Relaxed point defects in MoNa2O4 (Fd-3m)

Each is one defect in a periodic cell, named by the atoms that it adds and removes. Nearby atoms may have rearranged, and its site needn't be the most stable one. Unless it was free, the lattice is the bulk crystal's, which may come from another functional.

One O vacancy (Mo12Na24O47, charge +2), loosely relaxed in r2SCAN:
83
Lattice="-9.0672 -4.5336 4.5336 -4.5336 4.5336 9.0672 -4.5336 9.0672 -4.5336" pbc="T T T"
O -6.944 6.686 -2.352
Na -4.587 6.694 -2.265
O -6.665 4.444 -0.064
Na -8.965 4.479 -0.051
Na -2.347 2.285 -0.035
O -4.644 2.361 -0.042
O -9.334 6.809 0.043
Na -6.788 6.775 0.004
O -11.565 4.631 0.109
O -4.396 6.684 0.09
O -6.929 9.159 0.099
Mo -12.473 5.638 1.145
Mo -7.935 10.196 1.127
Mo -7.944 1.128 1.157
O -13.51 4.622 2.042
O -8.973 0.105 2.182
O -6.935 2.156 2.196
O -4.379 4.633 2.156
O -8.961 9.177 2.166
Na -2.385 -0.04 2.281
Na -4.544 2.261 2.294
O -2.08 2.319 2.323
O -11.287 2.458 2.312
Na -6.772 4.522 2.267
O -9.342 4.592 2.251
Na -8.793 6.876 2.337
O -6.577 6.888 2.346
O -4.723 -0.167 2.506
Mo -10.283 3.512 3.314
Mo -5.601 7.919 3.405
Mo -5.752 -1.198 3.501
O -11.349 4.599 4.246
O -13.55 6.809 4.256
O -9.246 2.537 4.356
O -6.674 8.906 4.417
O -9.186 11.464 4.414
Na -9.118 0.148 4.483
Na -6.821 2.315 4.525
Na -4.521 4.536 4.519
O -6.81 -0.242 4.575
O -11.419 0.104 4.627
Na -13.652 4.479 4.631
O -6.926 4.67 4.619
O -8.976 6.711 4.624
Na -9.043 9.072 4.558
O -11.436 9.179 4.641
O -8.939 -2.483 4.673
O -4.433 2.154 4.652
Na -11.261 6.878 4.806
Mo -12.443 1.127 5.656
Mo -7.946 5.683 5.655
Mo -12.477 10.196 5.668
O -11.405 2.156 6.665
O -8.982 4.671 6.674
O -15.954 6.686 6.659
O -6.915 6.69 6.686
O -13.504 9.157 6.672
O -9.03 -0.236 6.792
Na -9.075 2.316 6.781
Na -11.334 4.522 6.825
Na -13.597 6.773 6.811
Na -6.81 9.064 6.791
Na -6.727 0.279 6.875
O -6.709 2.498 6.892
O -13.664 4.443 6.933
O -4.604 4.477 6.94
O -9.183 8.905 6.926
O -11.254 6.888 7.023
Mo -10.101 -1.196 7.849
Mo -5.658 3.463 7.944
Mo -10.194 7.919 7.999
O -11.095 -0.169 8.882
O -13.642 2.362 8.956
O -6.663 4.475 8.997
Na -15.865 6.696 9.015
Na -11.308 2.261 9.059
Na -9.084 4.536 9.08
O -8.952 2.154 9.17
O -11.446 4.633 9.22
O -13.511 6.684 9.204
Na -11.323 -0.04 11.222
Na -13.635 2.286 11.255
O -11.278 2.316 11.522

One interstitial Mo atom (Mo13Na24O48, charge +6), loosely relaxed in r2SCAN:
85
Lattice="-9.0672 -4.5336 4.5336 -4.5336 4.5336 9.0672 -4.5336 9.0672 -4.5336" pbc="T T T"
Na -6.521 9.043 -2.505
Na -2.35 4.562 -2.186
O -6.783 6.576 -2.212
Na -4.419 6.799 -2.223
O -9.414 7.112 -0.819
O -4.558 2.31 -0.187
Na -2.185 2.285 -0.09
O -6.648 4.314 -0.022
O -7.121 9.977 0.043
Na -6.633 6.598 0.091
O -4.405 6.744 0.069
Na -8.932 4.224 0.193
O -11.302 4.589 0.178
Mo -12.353 5.679 1.109
Mo -7.673 11.175 1.225
Mo -7.858 1.078 1.441
O -9.072 9.666 1.474
Na -4.407 2.649 1.927
O -13.378 4.671 2.132
O -11.37 6.781 2.105
Mo -5.698 -1.484 2.243
O -1.985 2.3 2.212
O -4.427 4.833 2.24
O -6.824 7.028 2.311
O -9.016 0.187 2.388
O -11.22 2.343 2.423
O -7.058 2.31 2.353
O -9.134 4.351 2.438
Na -6.794 4.646 2.357
Na -9.091 6.633 2.387
Na -11.575 8.971 2.444
O -4.231 0.17 2.469
Mo -10.226 3.38 3.447
Mo -5.776 8.015 3.358
O -6.508 -0.031 3.845
Mo -4.861 0.545 4.137
O -4.886 2.287 4.096
O -13.608 6.801 4.33
O -11.242 4.461 4.397
O -6.784 9.057 4.367
O -9.303 2.319 4.528
Na -13.511 4.48 4.516
Na -4.706 4.724 4.474
Na -11.282 6.737 4.529
O -9.365 11.188 4.484
O -8.838 -2.401 4.571
Na -7.15 2.587 4.637
Na -9.234 -0.011 4.681
O -11.505 0.076 4.724
O -6.902 4.749 4.709
O -9.004 6.714 4.654
Na -9.038 8.951 4.693
O -11.552 9.222 4.726
Mo -12.466 1.222 5.663
Mo -7.985 5.726 5.706
Mo -12.4 10.116 5.936
O -4.404 3.436 6.541
Na -11.278 4.558 6.646
O -11.429 2.254 6.668
O -8.959 4.618 6.695
O -6.986 6.759 6.731
Na -9.212 2.329 6.78
O -13.731 4.416 6.878
Na -13.342 6.66 6.913
O -11.143 6.884 6.882
O -13.357 9.024 6.903
O -9.211 9.005 6.947
O -15.616 6.65 7.024
O -6.95 2.151 7.067
Na -15.676 9.011 7.097
O -9.4 0.007 7.242
Mo -5.697 3.075 7.865
Mo -10.156 7.901 7.943
Mo -10.237 -1.331 7.982
O -6.459 4.392 8.721
Na -11.698 2.293 8.814
Na -8.831 4.65 8.92
O -13.869 2.479 8.993
O -13.238 6.386 9.198
O -11.551 -0.861 9.311
Na -15.685 6.741 9.299
O -9.183 2.347 9.873
O -11.024 4.359 10.042
O -11.591 2.013 11.191
Na -13.821 2.402 11.311

One interstitial Mo atom (Mo13Na24O48, charge +5, atomic moments summing to 0.9 μB), loosely relaxed in r2SCAN:
85
Lattice="-9.0672 -4.5336 4.5336 -4.5336 4.5336 9.0672 -4.5336 9.0672 -4.5336" pbc="T T T"
Na -6.5 9.087 -2.479
Na -2.338 4.546 -2.197
O -6.78 6.605 -2.233
Na -4.433 6.802 -2.232
O -9.268 7.071 -0.882
O -4.577 2.327 -0.198
Na -2.19 2.286 -0.089
O -7.248 9.896 -0.069
O -6.656 4.343 -0.03
Na -6.677 6.65 0.079
O -4.425 6.749 0.068
Na -8.942 4.212 0.169
O -11.288 4.619 0.169
Mo -12.34 5.696 1.11
Mo -7.754 11.126 1.312
Mo -7.861 1.043 1.436
O -9.108 9.658 1.476
Na -4.386 2.659 1.921
O -13.348 4.671 2.133
O -11.364 6.804 2.109
O -1.965 2.336 2.193
O -4.433 4.839 2.232
Mo -5.725 -1.463 2.311
O -7.058 2.288 2.336
Na -6.796 4.626 2.344
O -6.808 7.009 2.336
O -9.02 0.157 2.396
O -4.21 0.212 2.35
O -11.221 2.344 2.441
O -9.15 4.363 2.437
Na -9.082 6.658 2.389
Na -11.573 9.011 2.461
Mo -5.752 7.991 3.383
Mo -10.222 3.383 3.46
O -6.394 -0.123 3.735
Mo -4.703 0.575 4.066
O -4.893 2.31 4.104
O -11.24 4.455 4.422
O -13.629 6.77 4.377
O -6.756 9.012 4.419
O -9.285 2.325 4.533
Na -13.533 4.484 4.525
Na -4.703 4.686 4.484
Na -11.307 6.747 4.531
O -9.3 11.216 4.457
O -8.834 -2.39 4.577
Na -7.115 2.546 4.634
Na -9.239 -0.019 4.689
O -11.514 0.091 4.709
O -6.93 4.738 4.695
O -9.018 6.721 4.664
Na -9.047 8.971 4.676
O -11.565 9.273 4.725
Mo -12.476 1.231 5.657
Mo -7.996 5.721 5.706
Mo -12.434 10.168 5.926
O -4.406 3.606 6.585
O -11.439 2.262 6.662
Na -11.311 4.565 6.697
O -8.977 4.631 6.706
O -6.975 6.74 6.725
Na -9.203 2.336 6.803
O -13.733 4.407 6.891
Na -13.391 6.667 6.88
O -11.172 6.896 6.886
O -13.358 9.039 6.887
O -9.21 9.002 6.934
O -6.916 2.198 7.035
O -15.661 6.593 7.076
Na -15.703 8.957 7.059
O -9.428 0.035 7.349
Mo -5.667 3.118 7.86
Mo -10.176 7.917 7.933
Mo -10.265 -1.345 8.035
O -6.453 4.408 8.745
Na -11.62 2.141 8.837
Na -8.835 4.648 8.949
O -13.815 2.45 8.987
O -13.246 6.36 9.198
O -11.564 -0.869 9.307
Na -15.737 6.739 9.312
O -9.204 2.382 9.86
O -11.061 4.328 10.002
O -11.567 1.973 11.229
Na -13.798 2.343 11.308

O in place of one Na atom (Mo12Na23O49, charge +1), loosely relaxed in r2SCAN:
84
Lattice="-9.0672 -4.5336 4.5336 -4.5336 4.5336 9.0672 -4.5336 9.0672 -4.5336" pbc="T T T"
O -6.97 6.777 -2.26
Na -4.45 6.965 -2.311
O -4.684 2.45 -0.208
O -6.779 4.344 -0.108
O -9.176 6.901 -0.109
Na -2.213 2.262 -0.02
O -4.486 6.584 0.021
Na -9.178 4.514 0.098
O -11.477 4.631 0.127
Na -6.833 6.903 0.106
O -6.859 9.234 0.092
Mo -7.938 1.113 1.129
Mo -12.463 5.698 1.14
Mo -7.918 10.237 1.111
O -6.893 2.147 2.124
O -4.45 4.585 2.099
O -11.413 6.714 2.146
O -8.928 9.182 2.072
O -8.945 0.092 2.168
O -13.499 4.72 2.197
Na -2.247 0.111 2.296
Na -4.511 2.259 2.293
Na -9.026 6.866 2.344
Na -11.214 9.077 2.25
O -4.625 -0.113 2.375
O -11.213 2.339 2.356
O -2.097 2.452 2.385
O -9.187 4.41 2.395
Na -6.835 4.513 2.351
O -6.693 6.845 2.392
Mo -5.661 -1.127 3.407
Mo -10.204 3.363 3.397
Mo -5.635 7.874 3.387
O -6.693 -0.111 4.423
O -9.17 2.349 4.416
O -11.259 4.353 4.426
O -6.603 8.921 4.4
Na -9.062 -0.004 4.549
O -11.5 0.051 4.55
Na -13.596 4.524 4.54
Na -4.51 4.514 4.533
Na -11.28 6.668 4.463
O -13.637 6.967 4.481
O -9.235 11.574 4.486
O -8.943 -2.351 4.638
Na -6.783 2.236 4.552
O -4.418 2.184 4.614
O -8.985 6.448 4.637
O -6.863 4.558 4.715
O -11.168 9.143 4.816
O -9.797 8.834 5.244
Mo -12.499 1.072 5.604
Mo -7.931 5.565 5.71
Mo -12.432 10.273 5.779
O -11.46 2.078 6.628
O -9.549 9.18 6.614
O -15.997 6.737 6.707
O -6.994 6.72 6.695
Na -9.06 2.259 6.758
Na -11.356 4.422 6.778
O -8.98 4.582 6.765
Na -13.711 6.69 6.831
O -13.431 9.237 6.754
O -13.684 4.351 6.866
O -4.69 4.461 6.912
O -9.075 -0.064 6.991
O -6.711 2.347 6.976
O -11.339 6.853 6.959
Mo -10.34 7.9 7.912
Mo -10.137 -1.094 7.974
Mo -5.715 3.453 7.952
O -11.163 -0.075 8.997
O -13.675 2.321 8.952
Na -11.355 2.267 9.05
O -6.761 4.467 8.982
Na -15.99 6.695 9.032
Na -9.084 4.545 9.082
O -8.901 2.124 9.236
O -11.437 4.644 9.152
O -13.498 6.674 9.18
Na -15.825 4.52 11.22
Na -13.613 2.27 11.314
Na -11.402 0.013 11.373
O -11.192 2.375 11.431

O in place of one Na atom (Mo12Na23O49, charge -3), loosely relaxed in r2SCAN:
84
Lattice="-9.0672 -4.5336 4.5336 -4.5336 4.5336 9.0672 -4.5336 9.0672 -4.5336" pbc="T T T"
Na -4.834 6.252 -2.446
O -7.043 6.94 -2.393
O -4.207 4.202 -1.594
Na -2.545 2.401 -0.126
Na -6.793 6.78 -0.074
O -9.185 6.928 -0.083
O -4.86 2.259 0
O -6.739 4.401 0.024
Na -9.056 4.524 -0.016
O -6.835 9.205 0.045
O -11.423 4.627 0.087
O -4.374 6.702 0.093
Mo -7.948 1.105 1.129
Mo -12.433 5.683 1.102
Mo -7.877 10.215 1.062
O -8.901 9.166 2.018
O -4.386 4.631 2.13
O -13.459 4.686 2.13
O -11.4 6.711 2.109
O -8.969 0.079 2.162
Na -2.215 0.051 2.181
O -6.951 2.116 2.191
Na -4.566 2.275 2.234
Na -11.21 9.076 2.195
O -11.175 2.342 2.34
Na -6.787 4.519 2.255
Na -9.037 6.834 2.349
O -6.68 6.896 2.349
O -4.671 -0.049 2.422
O -2.17 2.371 2.352
O -9.159 4.427 2.364
Mo -5.605 7.903 3.348
Mo -5.662 -1.126 3.405
Mo -10.17 3.368 3.377
O -11.953 9.415 4.2
O -6.688 -0.096 4.427
O -9.132 2.359 4.407
O -11.2 4.361 4.404
Na -13.515 4.53 4.442
O -13.698 6.897 4.371
O -6.56 8.949 4.377
O -9.183 11.552 4.404
Na -9.03 -0.012 4.501
Na -6.784 2.262 4.52
Na -4.493 4.526 4.489
O -8.935 -2.376 4.605
O -4.384 2.186 4.588
O -6.859 4.595 4.592
O -11.297 0.157 4.695
O -8.948 6.57 4.661
Na -11.145 7.339 4.846
Mo -12.427 1.128 5.638
Mo -7.893 5.586 5.655
Mo -12.451 10.169 5.745
O -10.933 9.046 6.405
O -6.84 6.631 6.629
O -11.439 2.146 6.709
O -8.868 4.532 6.695
O -15.945 6.686 6.67
O -13.613 9.183 6.722
O -9.219 -0.161 6.775
O -6.617 2.426 6.825
O -13.66 4.382 6.837
Na -11.265 4.463 6.755
Na -13.524 6.806 6.79
Na -15.846 9.065 6.784
O -4.582 4.462 6.853
Na -8.936 2.132 7.054
O -11.216 6.639 7.068
Mo -10.18 -1.141 7.883
Mo -5.646 3.468 7.885
Mo -10.287 7.955 7.937
O -11.209 -0.115 8.91
O -13.661 2.332 8.919
O -6.691 4.518 8.858
Na -15.944 6.748 9.036
Na -11.301 2.235 9.095
Na -9.118 4.524 9.107
O -11.502 4.557 9.207
O -13.529 6.651 9.187
O -9.062 2.249 9.389
Na -15.808 4.511 11.218
Na -13.589 2.255 11.325
O -11.26 2.396 11.479

O in place of one Na atom (Mo12Na23O49, charge +2, atomic moments summing to 0.9 μB), loosely relaxed in r2SCAN:
84
Lattice="-9.0672 -4.5336 4.5336 -4.5336 4.5336 9.0672 -4.5336 9.0672 -4.5336" pbc="T T T"
O -6.939 6.743 -2.295
Na -4.426 6.967 -2.26
O -4.686 2.428 -0.195
O -6.756 4.349 -0.145
O -9.171 6.888 -0.117
Na -2.219 2.291 0.027
O -4.496 6.597 0.039
Na -9.18 4.514 0.11
O -11.49 4.614 0.112
Na -6.838 6.893 0.1
O -6.878 9.227 0.102
Mo -7.935 1.12 1.127
Mo -12.469 5.687 1.125
Mo -7.928 10.238 1.121
O -6.893 2.155 2.121
O -4.456 4.584 2.102
O -11.415 6.704 2.123
O -8.945 9.196 2.096
O -8.94 0.097 2.166
O -13.503 4.715 2.191
Na -11.229 9.043 2.202
Na -2.248 0.115 2.306
Na -4.523 2.249 2.309
Na -6.826 4.512 2.332
Na -9.034 6.883 2.328
O -4.611 -0.128 2.371
O -11.192 2.354 2.353
O -2.108 2.45 2.397
O -9.175 4.447 2.427
O -6.707 6.843 2.401
Mo -5.653 -1.142 3.396
Mo -10.193 3.371 3.405
Mo -5.655 7.873 3.395
O -6.688 -0.121 4.404
O -9.16 2.356 4.421
O -11.256 4.344 4.441
Na -11.351 6.628 4.421
O -6.639 8.905 4.421
Na -9.061 -0.005 4.548
O -11.512 0.064 4.546
Na -6.78 2.223 4.521
Na -4.508 4.515 4.519
O -13.647 6.969 4.494
O -9.237 11.578 4.516
O -8.953 -2.361 4.627
O -4.429 2.191 4.63
Na -13.616 4.518 4.55
O -6.905 4.588 4.724
O -9.053 6.533 4.664
O -11.098 9.026 4.848
O -9.695 8.992 5.178
Mo -12.508 1.078 5.615
Mo -7.961 5.59 5.714
Mo -12.41 10.239 5.757
O -11.467 2.078 6.64
O -9.451 9.138 6.571
O -16.004 6.735 6.713
O -7.023 6.727 6.706
O -13.419 9.234 6.74
Na -9.092 2.238 6.759
Na -11.376 4.417 6.786
O -8.97 4.583 6.76
Na -13.709 6.689 6.836
O -13.706 4.354 6.881
O -4.713 4.464 6.904
O -11.305 6.86 6.943
O -9.073 -0.074 6.995
O -6.714 2.338 6.997
Mo -10.305 7.894 7.902
Mo -10.146 -1.095 7.98
Mo -5.717 3.462 7.956
O -11.168 -0.068 8.996
O -13.696 2.319 8.961
O -6.764 4.486 8.957
Na -15.965 6.697 9.034
Na -11.364 2.266 9.051
Na -9.1 4.532 9.106
O -11.439 4.648 9.148
O -8.864 2.105 9.223
O -13.495 6.683 9.177
Na -15.797 4.555 11.24
Na -13.58 2.286 11.322
Na -11.403 0.001 11.362
O -11.181 2.359 11.417

O in place of one Na atom (Mo12Na23O49, charge -2, atomic moments summing to 0.9 μB), loosely relaxed in r2SCAN:
84
Lattice="-9.0672 -4.5336 4.5336 -4.5336 4.5336 9.0672 -4.5336 9.0672 -4.5336" pbc="T T T"
Na -4.636 6.601 -2.377
O -6.952 6.845 -2.396
O -4.34 4.469 -1.554
O -4.753 2.31 -0.108
Na -2.367 2.325 -0.052
Na -6.781 6.786 -0.052
O -9.171 6.927 -0.097
O -6.796 4.36 -0.028
Na -9.1 4.525 0.022
O -11.44 4.619 0.085
O -4.371 6.75 0.118
O -6.855 9.192 0.052
Mo -7.954 1.11 1.131
Mo -12.455 5.653 1.113
Mo -7.889 10.221 1.063
O -8.918 9.185 2.025
O -13.477 4.631 2.133
O -4.411 4.627 2.104
O -11.424 6.675 2.13
Na -2.243 0.032 2.215
O -8.967 0.082 2.165
O -6.936 2.13 2.167
Na -4.551 2.282 2.207
Na -11.237 9.068 2.233
Na -6.797 4.518 2.27
Na -9.028 6.866 2.342
O -6.681 6.882 2.34
O -4.657 -0.069 2.392
O -11.207 2.383 2.366
O -2.155 2.39 2.364
O -9.161 4.433 2.375
Mo -5.655 -1.13 3.397
Mo -10.185 3.401 3.396
Mo -5.623 7.892 3.356
O -11.921 9.225 4.328
O -6.685 -0.105 4.416
O -9.157 2.377 4.421
O -11.199 4.427 4.42
O -13.696 6.881 4.381
O -6.589 8.922 4.388
O -9.19 11.537 4.389
Na -9.03 -0.014 4.502
Na -6.774 2.261 4.529
Na -13.545 4.546 4.48
Na -4.492 4.527 4.483
O -8.957 -2.398 4.622
O -4.388 2.186 4.578
O -6.864 4.603 4.632
O -11.33 0.136 4.66
O -8.938 6.573 4.66
Na -11.213 7.042 4.697
Mo -12.44 1.124 5.623
Mo -7.903 5.602 5.679
Mo -12.449 10.196 5.707
O -10.573 8.969 6.216
O -11.434 2.123 6.695
O -8.913 4.561 6.705
O -15.951 6.692 6.67
O -6.887 6.672 6.67
Na -6.796 9.048 6.714
O -13.494 9.19 6.747
O -9.188 -0.146 6.804
Na -11.312 4.477 6.785
Na -13.59 6.771 6.803
Na -15.839 9.053 6.79
Na -9.026 2.189 6.897
O -6.67 2.382 6.869
O -13.68 4.388 6.859
O -4.62 4.446 6.851
O -11.297 6.708 7.049
Mo -10.163 -1.133 7.9
Mo -5.671 3.445 7.885
Mo -10.31 7.941 7.936
O -11.176 -0.103 8.938
O -13.669 2.329 8.922
O -6.703 4.484 8.891
Na -15.955 6.713 9.032
Na -11.315 2.246 9.083
Na -9.088 4.541 9.07
O -11.482 4.584 9.201
O -13.542 6.651 9.194
O -9.012 2.228 9.326
Na -13.601 2.259 11.307
O -11.231 2.376 11.461

O in place of one Mo atom (Mo11Na24O49, charge +2), loosely relaxed in r2SCAN:
84
Lattice="-9.0672 -4.5336 4.5336 -4.5336 4.5336 9.0672 -4.5336 9.0672 -4.5336" pbc="T T T"
O -6.93 6.696 -2.375
Na -4.613 6.701 -2.264
O -4.668 2.351 -0.075
O -6.643 4.456 -0.082
Na -8.884 4.554 -0.123
O -9.107 6.942 -0.091
Na -2.392 2.28 -0.022
Na -6.749 6.815 0.001
O -4.385 6.709 0.093
O -6.922 9.191 0.117
O -11.22 5.474 0.568
O -13.418 5.234 0.755
Mo -7.938 10.228 1.136
Mo -7.98 1.162 1.175
O -10.939 5.547 1.782
O -13.424 4.984 2.035
O -4.388 4.643 2.148
O -8.99 0.126 2.206
O -6.976 2.21 2.194
O -9.396 4.592 2.232
O -8.964 9.218 2.177
Na -2.461 -0.022 2.301
Na -4.552 2.273 2.277
O -2.128 2.315 2.327
O -11.357 2.424 2.35
Na -6.707 4.556 2.252
Na -8.847 6.94 2.273
O -4.772 -0.11 2.403
O -6.606 6.89 2.36
Mo -10.361 3.449 3.364
Mo -5.624 7.912 3.423
Mo -5.708 -1.176 3.455
O -9.276 2.475 4.319
O -11.343 4.44 4.42
O -13.659 6.879 4.393
O -6.7 8.891 4.441
O -6.741 -0.184 4.516
Na -9.075 0.057 4.546
Na -6.775 2.268 4.534
Na -4.536 4.54 4.522
O -9.164 11.479 4.455
O -11.411 0.115 4.629
O -4.426 2.177 4.648
O -6.962 4.63 4.597
O -9.012 6.666 4.604
Na -9.07 9.063 4.557
O -11.441 9.189 4.633
Na -13.674 4.541 4.656
Na -11.34 6.853 4.706
O -9.015 -2.566 4.952
Mo -7.97 5.651 5.639
Mo -12.442 1.136 5.661
Mo -12.478 10.207 5.658
O -11.416 2.166 6.673
O -8.996 4.633 6.66
O -15.972 6.716 6.694
O -6.933 6.656 6.669
O -13.507 9.169 6.668
Na -6.773 0.168 6.832
Na -9.069 2.27 6.826
Na -13.609 6.793 6.813
Na -6.816 9.022 6.799
O -9.097 -0.155 6.863
O -6.67 2.448 6.907
Na -11.355 4.532 6.868
O -9.169 8.908 6.908
O -13.691 4.45 6.964
O -4.606 4.47 6.959
O -11.262 6.907 6.977
Mo -10.144 -1.191 7.863
Mo -5.654 3.444 7.961
Mo -10.197 7.923 7.964
O -11.172 -0.154 8.858
O -13.666 2.359 8.975
O -6.717 4.437 8.982
Na -15.887 6.643 9.013
Na -11.323 2.265 9.076
Na -9.113 4.531 9.068
O -8.965 2.161 9.173
O -11.493 4.675 9.224
O -13.561 6.734 9.237
Na -11.315 -0.031 11.145
Na -13.607 2.27 11.303
O -11.251 2.294 11.519

O in place of one Mo atom (Mo11Na24O49, charge -2, atomic moments summing to 1.6 μB), loosely relaxed in r2SCAN:
84
Lattice="-9.0672 -4.5336 4.5336 -4.5336 4.5336 9.0672 -4.5336 9.0672 -4.5336" pbc="T T T"
O -6.927 6.593 -2.417
Na -4.5 6.733 -2.256
O -9.062 6.978 -0.183
O -4.658 2.37 -0.117
O -6.66 4.446 -0.12
Na -6.75 6.873 -0.069
Na -9.017 4.607 0.026
Na -2.246 2.214 0.057
O -4.461 6.661 0.208
O -6.941 9.214 0.203
O -11.215 4.815 0.282
Mo -7.917 1.181 1.085
O -12.027 5.665 1.121
Mo -7.978 10.231 1.2
O -11.223 6.517 1.965
O -8.959 0.169 2.076
O -6.888 2.183 2.132
Na -11.405 8.854 2.144
Na -2.257 0.032 2.223
O -4.426 4.614 2.23
Na -9.03 6.764 2.191
O -9.002 9.174 2.191
O -4.636 -0.08 2.336
Na -11.299 -0.04 2.304
Na -4.538 2.256 2.29
Na -6.758 4.543 2.268
O -11.164 2.301 2.414
O -2.236 2.402 2.427
O -9.074 4.363 2.426
O -6.684 6.928 2.368
O -13.753 4.312 2.484
Mo -5.642 -1.117 3.381
Mo -10.18 3.392 3.402
Mo -5.676 7.953 3.409
O -9.213 -2.06 4.329
Na -11.412 6.677 4.286
O -6.634 -0.043 4.376
O -6.704 8.963 4.433
O -9.205 11.408 4.416
Na -9.057 0.055 4.528
Na -6.8 2.279 4.546
O -9.159 2.373 4.452
O -11.181 4.385 4.472
O -13.732 6.915 4.467
Na -9.115 9.054 4.519
Na -13.596 4.54 4.594
Na -4.516 4.516 4.575
O -6.905 4.641 4.627
O -8.991 6.666 4.591
O -11.494 9.097 4.601
O -11.494 0.123 4.667
O -4.452 2.175 4.675
Mo -7.97 5.652 5.628
Mo -12.501 10.14 5.628
Mo -12.479 1.121 5.734
O -6.971 6.7 6.629
O -11.44 2.162 6.736
O -8.98 4.634 6.677
O -13.531 9.154 6.684
Na -9.049 2.247 6.807
Na -11.331 4.543 6.787
O -16.03 6.722 6.772
Na -13.651 6.833 6.795
O -9.207 -0.095 6.947
O -6.689 2.355 6.913
O -4.669 4.398 6.897
O -13.71 4.456 6.942
O -11.227 6.922 6.896
O -9.152 8.931 6.886
Na -15.936 9.184 7.021
Mo -5.684 3.395 7.949
Mo -10.195 7.934 7.917
Mo -10.216 -1.151 7.951
O -13.714 2.382 8.947
O -6.778 4.385 8.926
O -11.222 -0.118 8.993
Na -11.319 2.253 9.07
Na -9.08 4.52 9.056
O -11.439 4.668 9.129
O -13.464 6.754 9.134
O -8.974 2.137 9.153
Na -15.933 7.018 9.191
Na -13.588 2.27 11.283
O -11.172 2.419 11.379

O in place of one Mo atom (Mo11Na24O49, charge -4), loosely relaxed in r2SCAN:
84
Lattice="-9.0672 -4.5336 4.5336 -4.5336 4.5336 9.0672 -4.5336 9.0672 -4.5336" pbc="T T T"
Na -4.384 6.607 -2.34
O -5.136 8.371 -1.652
Na -6.552 7.086 -0.379
O -8.905 6.981 -0.196
O -4.665 2.32 -0.077
O -6.56 4.493 -0.126
Na -8.864 4.656 -0.1
Na -2.408 2.187 0.122
O -11.068 4.899 0.108
O -11.472 6.283 0.426
O -6.991 9.285 0.372
O -4.629 6.799 0.746
Mo -7.806 1.286 1.009
Mo -8.012 10.298 1.332
O -11.137 6.647 1.807
O -8.844 0.308 1.971
O -6.808 2.265 2.124
Na -8.954 6.818 2.139
Na -2.376 0.029 2.186
Na -6.73 4.607 2.244
Na -11.327 8.948 2.182
O -9.022 9.216 2.315
O -4.706 -0.147 2.383
Na -4.552 2.226 2.382
O -11.138 2.269 2.365
O -2.251 2.359 2.441
O -9.09 4.327 2.417
O -4.438 4.527 2.436
Na -11.097 -0.218 2.512
O -6.738 6.983 2.563
Mo -10.175 3.33 3.39
Mo -5.654 -1.217 3.463
Mo -5.672 7.996 3.533
O -9.865 -1.518 3.794
Na -11.471 6.558 4.009
O -6.608 -0.07 4.432
O -11.214 4.323 4.432
O -9.209 11.402 4.402
O -9.152 2.336 4.458
Na -6.805 2.261 4.491
O -9.155 6.564 4.472
O -13.743 6.858 4.451
O -11.494 8.946 4.473
Na -8.953 0.064 4.638
O -6.959 4.553 4.561
Na -9.093 8.941 4.582
O -6.681 9.008 4.565
O -11.76 0.335 4.714
Na -13.642 4.523 4.723
Na -4.603 4.528 4.657
O -4.482 2.209 4.759
Mo -8.106 5.551 5.505
Mo -12.516 9.99 5.504
Mo -12.558 1.177 6.002
O -7.153 6.632 6.441
O -11.449 10.891 6.52
O -13.553 9.04 6.589
O -9.055 4.553 6.653
Na -9.084 2.23 6.801
Na -11.349 4.526 6.778
Na -13.628 6.803 6.797
O -11.368 2.178 6.911
O -6.705 2.358 6.906
O -4.66 4.401 6.942
O -16.016 6.789 6.873
O -11.204 6.938 6.93
O -9.076 8.866 6.878
Na -15.863 9.104 6.905
O -9.216 -0.152 6.965
O -13.725 4.525 7.065
Mo -10.135 7.927 7.931
Mo -10.242 -1.192 7.967
Mo -5.701 3.389 7.96
O -6.784 4.378 8.941
O -11.232 -0.16 9.024
O -13.676 2.391 9.013
Na -9.083 4.465 9.034
O -8.961 2.087 9.095
Na -11.29 2.307 9.134
O -11.355 4.703 9.083
O -13.379 6.871 9.075
Na -15.859 7.118 9.202
Na -13.447 2.19 11.297
O -11.137 2.34 11.389
